Relaxed surfaces of GaFe7 (P4/mmm)

Miller indices refer to the conventional cell with roughly a = 4.1 Å, c = 5.8 Å. A slab's termination, or an adsorbate's site, needn't be the most stable one. Unless it was free, the lattice is the bulk crystal's, which may come from another functional.

A (001) slab (14 Fe and 2 Ga atoms, net moment 37.3 μB), relaxed in r2SCAN with the first 8 atoms held:
16
Lattice="4.0731 0 0 0 4.0731 0 0 0 24.1215" pbc="T T F"
Fe 0 0 9.933
Fe 2.037 2.037 9.933
Fe 2.037 0 11.326
Fe 0 2.037 11.326
Ga 0 0 12.796
Fe 2.037 2.037 12.796
Fe 2.037 0 14.265
Fe 0 2.037 14.265
Ga 0 0 7.137
Fe 2.037 2.037 7.184
Fe 2.037 0 8.515
Fe 0 2.037 8.515
Fe 0 0 15.681
Fe 2.037 2.037 15.684
Fe 2.037 0 17.029
Fe 0 2.037 17.029

A (100) slab (21 Fe and 3 Ga atoms, net moment 55.7 μB), relaxed in r2SCAN with the first 8 atoms held:
24
Lattice="4.0731 0 0 0 5.7256 0 0 0 24.3226" pbc="T T F"
Ga 0 0 11.143
Fe 2.037 1.47 11.143
Fe 0 2.863 11.143
Fe 2.037 4.256 11.143
Fe 2.037 0 13.18
Fe 0 1.47 13.18
Fe 2.037 2.863 13.18
Fe 0 4.256 13.18
Ga 0 0 6.882
Fe 0 2.863 7.013
Fe 2.037 1.444 7.173
Fe 2.037 4.282 7.173
Fe 2.037 0 9.134
Fe 0 1.461 9.073
Fe 2.037 2.863 9.111
Fe 0 4.265 9.073
Ga 0 0 15.2
Fe 2.037 1.467 15.225
Fe 2.037 4.259 15.225
Fe 0 2.863 15.251
Fe 2.037 0 17.176
Fe 2.037 2.863 17.239
Fe 0 1.451 17.293
Fe 0 4.275 17.293

A (112) slab (42 Fe and 6 Ga atoms, net moment 111.6 μB), relaxed in r2SCAN:
48
Lattice="5.7602 0 0 0 8.1217 0 0 0 24.3463" pbc="T T F"
Ga 0 4.072 6.943
Fe 2.88 0.029 7.146
Fe 1.393 1.975 7.106
Fe 4.367 1.975 7.106
Fe 2.88 4.019 7.127
Fe 1.491 6.109 7.135
Fe 4.269 6.109 7.135
Fe 0 8.08 7.112
Fe 0 1.99 9.138
Fe 1.434 4.05 9.11
Fe 4.326 4.05 9.11
Fe 0 6.056 9.099
Fe 2.88 6.058 9.132
Fe 1.445 8.066 9.099
Fe 4.315 8.066 9.099
Ga 2.88 2.004 9.163
Fe 0 4.014 11.133
Fe 2.88 4.01 11.147
Fe 1.437 6.015 11.129
Fe 4.323 6.015 11.129
Fe 1.436 2.006 11.205
Fe 4.324 2.006 11.205
Ga 0 8.069 11.155
Fe 2.88 8.075 11.165
Fe 1.444 3.975 13.141
Fe 4.316 3.975 13.141
Fe 0 1.972 13.199
Fe 2.88 1.967 13.214
Fe 0 6.028 13.182
Ga 2.88 6.034 13.191
Fe 1.443 8.088 13.218
Fe 4.317 8.088 13.218
Fe 1.446 1.932 15.236
Fe 4.314 1.932 15.236
Ga 0 3.978 15.183
Fe 2.88 3.992 15.208
Fe 1.435 6.037 15.248
Fe 4.325 6.037 15.248
Fe 0 8.045 15.214
Fe 2.88 8.047 15.247
Fe 0 1.962 17.22
Fe 1.487 4.006 17.24
Fe 4.273 4.006 17.24
Fe 0 5.952 17.2
Fe 2.88 6.023 17.234
Fe 1.389 7.994 17.211
Fe 4.371 7.994 17.211
Ga 2.88 1.909 17.403

A (111) slab (70 Fe and 10 Ga atoms, net moment 186.8 μB), relaxed in r2SCAN:
80
Lattice="5.7602 0 0 0 12.8184 0 0 0 27.0046" pbc="T T F"
Fe 0 1.325 7.245
Fe 2.88 1.343 7.208
Fe 1.379 5.882 7.837
Fe 4.381 5.882 7.837
Fe 1.477 12.237 7.763
Fe 4.283 12.237 7.763
Ga 2.88 3.859 8.154
Ga 0 10.21 8.166
Fe 2.88 10.237 8.334
Fe 0 3.883 8.352
Fe 1.401 8.265 8.928
Fe 4.359 8.265 8.928
Fe 1.466 1.927 9.011
Fe 4.294 1.927 9.011
Fe 0 0.002 9.645
Fe 2.88 6.428 9.639
Fe 0 6.399 9.677
Fe 2.88 12.805 9.66
Fe 1.433 10.878 10.23
Fe 4.327 10.878 10.23
Fe 1.454 4.484 10.279
Fe 4.306 4.484 10.279
Fe 0 8.928 10.907
Ga 2.88 8.932 10.899
Ga 0 2.538 10.96
Fe 2.88 2.545 10.975
Fe 1.436 0.57 11.56
Fe 4.324 0.57 11.56
Fe 1.449 6.984 11.571
Fe 4.311 6.984 11.571
Fe 0 5.088 12.223
Fe 2.88 5.091 12.209
Fe 0 11.481 12.17
Fe 2.88 11.477 12.185
Fe 1.439 3.205 12.906
Fe 4.321 3.205 12.906
Fe 1.438 9.6 12.859
Fe 4.322 9.6 12.859
Fe 0 1.232 13.502
Ga 2.88 1.232 13.502
Ga 0 7.641 13.502
Fe 2.88 7.641 13.502
Fe 1.438 5.683 14.146
Fe 4.322 5.683 14.146
Fe 1.439 12.078 14.099
Fe 4.321 12.078 14.099
Fe 0 3.802 14.834
Fe 2.88 3.806 14.82
Fe 0 10.195 14.781
Fe 2.88 10.192 14.795
Fe 1.436 1.895 15.445
Fe 4.324 1.895 15.445
Fe 1.449 8.299 15.434
Fe 4.311 8.299 15.434
Ga 0 12.745 16.045
Fe 2.88 12.738 16.03
Fe 0 6.355 16.098
Ga 2.88 6.351 16.105
Fe 1.454 10.799 16.726
Fe 4.306 10.799 16.726
Fe 1.433 4.405 16.774
Fe 4.327 4.405 16.774
Fe 2.88 2.478 17.345
Fe 0 8.884 17.328
Fe 0 2.463 17.36
Fe 2.88 8.855 17.366
Fe 1.466 0.538 17.994
Fe 4.294 0.538 17.994
Fe 1.401 7.018 18.077
Fe 4.359 7.018 18.077
Fe 2.88 5.046 18.67
Fe 0 11.4 18.653
Ga 0 5.073 18.839
Ga 2.88 11.424 18.851
Fe 1.477 3.046 19.242
Fe 4.283 3.046 19.242
Fe 1.379 9.401 19.168
Fe 4.381 9.401 19.168
Fe 0 1.14 19.76
Fe 2.88 1.121 19.796

A (001) slab (56 Fe and 8 Ga atoms, net moment 149.5 μB), relaxed in r2SCAN:
64
Lattice="4.0731 0 0 0 16.2922 0 0 0 25.5912" pbc="T T F"
Ga 0 16.193 7.136
Fe 2.037 10.289 7.178
Ga 0 12.15 7.16
Fe 2.037 14.266 7.232
Fe 2.037 0.109 8.472
Fe 0 2.079 8.466
Fe 2.037 4.074 8.541
Fe 0 6.129 8.542
Fe 2.037 8.153 8.486
Fe 0 10.055 8.504
Fe 2.037 12.211 8.559
Fe 0 14.227 8.551
Fe 0 0.034 9.922
Fe 2.037 2.071 9.902
Fe 0 4.08 9.897
Fe 2.037 6.113 9.909
Fe 0 8.105 9.941
Fe 2.037 10.155 9.933
Fe 2.037 14.274 9.929
Fe 0 12.201 9.972
Fe 2.037 0.023 11.308
Fe 0 2.053 11.312
Fe 2.037 4.089 11.326
Fe 0 6.098 11.335
Fe 2.037 8.134 11.338
Fe 0 10.167 11.33
Fe 2.037 12.213 11.322
Fe 0 14.262 11.319
Ga 0 0.005 12.781
Fe 2.037 2.042 12.79
Ga 0 4.067 12.806
Fe 2.037 6.114 12.814
Ga 0 8.151 12.81
Fe 2.037 10.188 12.801
Ga 0 12.213 12.785
Fe 2.037 14.26 12.777
Fe 0 2.021 14.261
Fe 2.037 4.067 14.269
Fe 0 6.116 14.272
Fe 2.037 8.169 14.283
Fe 0 10.199 14.28
Fe 2.037 12.235 14.265
Fe 0 14.244 14.256
Fe 2.037 16.28 14.253
Fe 0 4.055 15.619
Fe 2.037 2.009 15.658
Fe 2.037 6.128 15.662
Fe 0 8.18 15.669
Fe 2.037 10.217 15.689
Fe 0 12.226 15.694
Fe 2.037 14.259 15.683
Fe 0 16.252 15.65
Fe 2.037 4.065 17.032
Fe 0 6.081 17.041
Fe 0 14.276 17.049
Fe 2.037 0.007 17.106
Fe 0 1.909 17.087
Fe 2.037 8.255 17.119
Fe 0 10.225 17.125
Fe 2.037 12.22 17.05
Fe 2.037 2.143 18.413
Ga 0 4.004 18.431
Fe 2.037 6.12 18.359
Ga 0 8.047 18.455
